Relaxed point defects in MgHf3N4 (Pm-3m)

Each is one defect in a periodic cell, named by the atoms that it adds and removes. Nearby atoms may have rearranged, and its site needn't be the most stable one. Unless it was free, the lattice is the bulk crystal's, which may come from another functional.

One interstitial H atom (HHf24Mg8N32), relaxed in PBEsol with the lattice free:
65
Lattice="8.9455 -0.0022 -0.0022 -0.0022 8.9455 0.0022 8.9411 8.9455 8.9455" pbc="T T T"
Hf 2.254 2.22 0.039
N 8.959 2.241 0.021
N 2.231 4.461 0.023
Mg 4.477 4.481 0.008
N 6.719 4.476 0.008
Mg 8.949 4.468 0.009
N 4.475 6.708 0.01
Hf 6.716 6.702 0.007
N 8.941 6.698 0.008
N 6.71 8.942 0.01
Mg 8.936 8.941 0.008
H 3.336 10.082 1.15
Hf 6.709 4.478 2.246
N 2.243 6.733 2.242
N 6.712 6.706 2.25
Hf 8.94 6.708 2.246
Hf 2.252 8.974 2.233
Hf 4.443 11.165 2.233
N 6.685 11.175 2.242
N 4.462 4.461 2.254
N 8.942 4.476 2.255
Hf 11.173 4.484 2.256
Hf 4.486 6.706 2.257
N 4.533 8.884 2.325
Hf 6.711 8.932 2.257
N 8.956 8.955 2.254
Hf 8.931 11.19 2.258
N 11.095 11.266 2.334
Hf 6.713 6.704 4.489
N 8.949 6.708 4.48
Hf 11.182 6.708 4.489
N 13.42 6.698 4.487
N 6.717 8.943 4.489
Mg 8.947 8.944 4.481
Mg 13.42 8.941 4.492
N 11.174 8.955 4.472
Hf 6.707 11.181 4.491
N 8.94 11.19 4.489
Hf 11.17 11.19 4.498
N 13.405 11.187 4.472
N 6.708 13.414 4.482
Mg 8.938 13.423 4.49
N 11.171 13.421 4.489
Mg 13.417 13.414 4.481
Hf 6.714 8.942 6.715
N 8.939 8.943 6.711
Hf 11.172 8.932 6.717
N 13.418 8.942 6.719
Hf 8.937 11.181 6.721
N 11.186 11.175 6.743
Hf 13.429 11.189 6.717
N 15.655 11.182 6.717
Hf 6.711 13.424 6.717
N 8.947 13.414 6.721
Hf 11.18 13.423 6.721
N 13.418 13.422 6.711
Hf 8.937 15.649 6.717
Hf 13.419 15.647 6.715
N 11.176 15.651 6.719
N 15.651 15.653 6.721
Hf 15.654 11.189 8.943
N 13.477 11.258 8.895
Hf 11.17 15.652 8.945
N 11.101 17.83 8.897
Mg 13.434 17.87 8.938
